Relaxed structures from a DFT study of one In atom on free-standing pristine graphene

They can include metastable forms and reference structures, such as a clean host or a free molecule. Learned potentials proposed many of the starting structures, and made any amorphous part.

A slab (C72In), relaxed in r2SCAN+rVV10:
73
Lattice="14.7285 0 0 -7.3642 12.7552 0 0 0 14" pbc="T T F"
C 1.235 0.734 5.799
C 3.686 0.729 5.813
C 6.138 0.728 5.83
C 8.589 0.728 5.833
C 11.041 0.729 5.82
C 13.493 0.733 5.803
C -0.001 1.446 5.801
C 2.462 1.442 5.806
C 4.911 1.438 5.822
C 7.363 1.437 5.834
C 9.815 1.438 5.83
C 12.264 1.442 5.814
C -0.001 2.864 5.808
C 2.457 2.859 5.81
C 4.91 2.855 5.825
C 7.363 2.854 5.837
C 9.817 2.855 5.835
C 12.27 2.858 5.82
C -1.23 3.567 5.817
C 1.228 3.567 5.811
C 3.683 3.565 5.82
C 6.136 3.563 5.834
C 8.589 3.563 5.84
C 11.043 3.565 5.831
C -1.229 4.983 5.828
C 1.227 4.983 5.822
C 3.682 4.982 5.825
C 6.136 4.98 5.835
C 8.591 4.98 5.841
C 11.045 4.982 5.837
C -2.457 5.69 5.835
C -0.001 5.69 5.829
C 2.455 5.69 5.826
C 4.908 5.689 5.831
C 7.363 5.688 5.838
C 9.817 5.689 5.84
C -2.455 7.106 5.839
C -0.001 7.107 5.837
C 2.454 7.106 5.832
C 4.907 7.105 5.829
C 7.363 7.105 5.833
C 9.819 7.105 5.837
C -3.683 7.813 5.837
C -1.229 7.814 5.84
C 1.226 7.814 5.836
C 3.68 7.813 5.829
C 6.135 7.812 5.827
C 8.591 7.812 5.831
C -3.681 9.23 5.831
C -1.228 9.232 5.839
C 1.226 9.232 5.837
C 3.679 9.23 5.826
C 6.134 9.227 5.817
C 8.592 9.227 5.82
C -4.908 9.937 5.82
C -2.455 9.94 5.833
C -0.002 9.94 5.838
C 2.452 9.939 5.831
C 4.905 9.936 5.817
C 7.363 9.93 5.812
C 7.363 11.349 5.802
C -4.902 11.353 5.812
C -2.453 11.357 5.827
C -0.001 11.357 5.836
C 2.451 11.357 5.828
C 4.9 11.353 5.812
C -6.13 12.062 5.802
C -3.679 12.066 5.816
C -1.227 12.067 5.831
C 1.224 12.067 5.833
C 3.676 12.065 5.819
C 6.127 12.062 5.802
In 14.719 0 8.201

A slab (C72In), relaxed in r2SCAN+rVV10:
73
Lattice="14.7285 0 0 -7.3642 12.7552 0 0 0 14" pbc="T T F"
C 1.217 0.684 5.807
C 3.681 0.689 5.806
C 6.13 0.693 5.81
C 8.582 0.694 5.817
C 11.034 0.693 5.821
C 13.483 0.689 5.816
C -0.018 1.398 5.809
C 2.453 1.399 5.801
C 4.904 1.403 5.804
C 7.356 1.403 5.813
C 9.808 1.403 5.82
C 12.259 1.402 5.819
C -0.018 2.824 5.808
C 2.453 2.825 5.797
C 4.904 2.821 5.8
C 7.356 2.82 5.813
C 9.808 2.82 5.822
C 12.259 2.82 5.82
C -1.246 3.534 5.817
C 1.218 3.538 5.801
C 3.681 3.534 5.797
C 6.13 3.53 5.807
C 8.582 3.529 5.82
C 11.034 3.53 5.825
C -1.24 4.95 5.819
C 3.675 4.95 5.8
C 6.128 4.947 5.811
C 8.582 4.946 5.825
C 11.035 4.946 5.829
C 1.218 4.955 5.805
C -2.467 5.657 5.828
C -0.012 5.659 5.813
C 2.447 5.66 5.803
C 4.902 5.657 5.807
C 7.355 5.655 5.821
C 9.808 5.655 5.831
C -2.465 7.073 5.83
C -0.01 7.074 5.818
C 2.446 7.074 5.81
C 4.9 7.073 5.813
C 7.354 7.072 5.826
C 9.809 7.072 5.834
C -3.692 7.78 5.834
C -1.238 7.782 5.825
C 1.218 7.782 5.816
C 3.673 7.782 5.813
C 6.127 7.781 5.821
C 8.582 7.78 5.832
C -3.691 9.196 5.831
C -1.237 9.198 5.825
C 1.218 9.198 5.819
C 3.672 9.198 5.818
C 6.126 9.196 5.824
C 8.582 9.196 5.83
C -4.919 9.904 5.829
C -2.464 9.905 5.826
C -0.01 9.907 5.821
C 2.445 9.907 5.819
C 4.899 9.905 5.821
C 7.354 9.904 5.826
C -4.918 11.319 5.82
C -2.462 11.321 5.819
C -0.009 11.323 5.819
C 2.445 11.323 5.82
C 4.898 11.321 5.821
C 7.352 11.319 5.821
C -6.147 12.022 5.816
C -3.689 12.029 5.815
C -1.236 12.032 5.816
C 1.217 12.032 5.819
C 3.671 12.031 5.821
C 6.124 12.028 5.819
In 1.229 2.107 8.203

A slab (C72In, net moment 1 μB), relaxed in r2SCAN+rVV10:
73
Lattice="14.7285 0 0 -7.3642 12.7552 0 0 0 14" pbc="T T F"
C 3.74 0.734 5.505
C 1.329 0.766 5.513
C 4.961 1.44 5.535
C 2.527 1.458 5.488
C 2.507 2.87 5.516
C 3.728 3.575 5.546
C -3.661 12.077 5.547
C 6.176 0.721 5.59
C 0.078 1.402 5.599
C 0.043 2.821 5.606
C 4.957 2.861 5.553
C 1.264 3.546 5.563
C 6.178 3.566 5.613
C 1.245 4.96 5.611
C 3.713 4.986 5.608
C 2.469 5.672 5.63
C -2.463 9.933 5.642
C -4.9 11.381 5.594
C -2.445 11.352 5.59
C -6.111 12.122 5.593
C -1.217 12.056 5.609
C 8.625 0.702 5.746
C 7.405 1.427 5.654
C 7.405 2.844 5.652
C -1.192 3.5 5.688
C 8.636 3.544 5.704
C -1.215 4.935 5.688
C 11.073 4.93 5.748
C 6.166 4.989 5.659
C 8.617 4.974 5.718
C -2.44 5.653 5.724
C 0.007 5.655 5.659
C 4.938 5.698 5.668
C 7.387 5.706 5.708
C 9.837 5.68 5.743
C -2.458 7.083 5.712
C -0.004 7.074 5.69
C 2.451 7.082 5.705
C 9.806 7.123 5.744
C -3.689 7.816 5.717
C -1.235 7.79 5.698
C 1.219 7.782 5.728
C -3.698 9.234 5.674
C -1.24 9.213 5.68
C -0.015 9.92 5.718
C -4.93 9.972 5.675
C -0.004 11.336 5.688
C 13.702 0.552 5.761
C 12.403 1.248 5.846
C 9.87 1.386 5.802
C 12.349 2.728 5.768
C 9.862 2.808 5.752
C 11.104 3.488 5.769
C 4.921 7.116 5.761
C 7.363 7.136 5.755
C 3.674 7.788 5.785
C 6.135 7.854 5.81
C 8.572 7.873 5.765
C 1.21 9.201 5.795
C 8.537 9.329 5.761
C 7.281 10.118 5.844
C 7.328 11.59 5.759
C 1.219 12.042 5.771
C 2.415 9.898 5.949
C 11.092 0.633 5.956
C 3.648 9.183 5.97
C 6.094 9.288 5.962
C 2.414 11.322 5.962
C 4.847 9.875 6.184
C 3.613 12.015 6.178
C 4.684 11.208 6.755
C 5.165 11.488 7.972
In 7.014 12.57 8.512

A slab (C72In), relaxed in r2SCAN+rVV10:
73
Lattice="14.7285 0 0 -7.3642 12.7552 0 0 0 14" pbc="T T F"
C 1.233 0.713 5.818
C 3.684 0.709 5.811
C 6.136 0.707 5.804
C 8.587 0.707 5.805
C 11.039 0.708 5.814
C 13.49 0.712 5.82
C -0.003 1.425 5.81
C 2.46 1.421 5.808
C 4.909 1.417 5.802
C 7.361 1.416 5.799
C 9.813 1.417 5.803
C 12.262 1.421 5.81
C -0.003 2.843 5.791
C 2.455 2.838 5.791
C 4.908 2.834 5.793
C 7.361 2.834 5.793
C 9.815 2.834 5.793
C 12.268 2.837 5.792
C -1.233 3.546 5.784
C 1.226 3.546 5.783
C 3.681 3.544 5.788
C 6.134 3.542 5.791
C 8.587 3.542 5.791
C 11.041 3.544 5.788
C -1.231 4.962 5.776
C 1.225 4.962 5.777
C 3.68 4.961 5.786
C 6.134 4.96 5.795
C 8.589 4.959 5.794
C 11.043 4.961 5.785
C -2.459 5.669 5.781
C -0.003 5.669 5.775
C 2.453 5.669 5.783
C 4.906 5.668 5.795
C 7.361 5.667 5.801
C 9.815 5.668 5.794
C -2.457 7.085 5.79
C -0.003 7.086 5.782
C 2.452 7.085 5.792
C 4.905 7.084 5.809
C 7.361 7.084 5.816
C 9.817 7.084 5.807
C -3.685 7.792 5.805
C -1.231 7.794 5.79
C 1.224 7.793 5.791
C 3.678 7.792 5.808
C 6.133 7.791 5.822
C 8.589 7.791 5.821
C -3.683 9.209 5.818
C -1.23 9.211 5.802
C 1.224 9.211 5.803
C 3.677 9.209 5.821
C 6.132 9.207 5.835
C 8.59 9.207 5.833
C -4.91 9.916 5.831
C -2.457 9.919 5.814
C -0.004 9.919 5.805
C 2.45 9.918 5.816
C 4.903 9.915 5.834
C 7.361 9.909 5.84
C -4.904 11.332 5.832
C -2.455 11.336 5.817
C -0.003 11.337 5.809
C 2.449 11.336 5.819
C 4.898 11.332 5.836
C 7.361 11.328 5.839
C -6.132 12.041 5.832
C -3.681 12.045 5.822
C -1.229 12.046 5.81
C 1.222 12.046 5.811
C 3.674 12.045 5.825
C 6.125 12.04 5.835
In 0.004 0.019 8.225
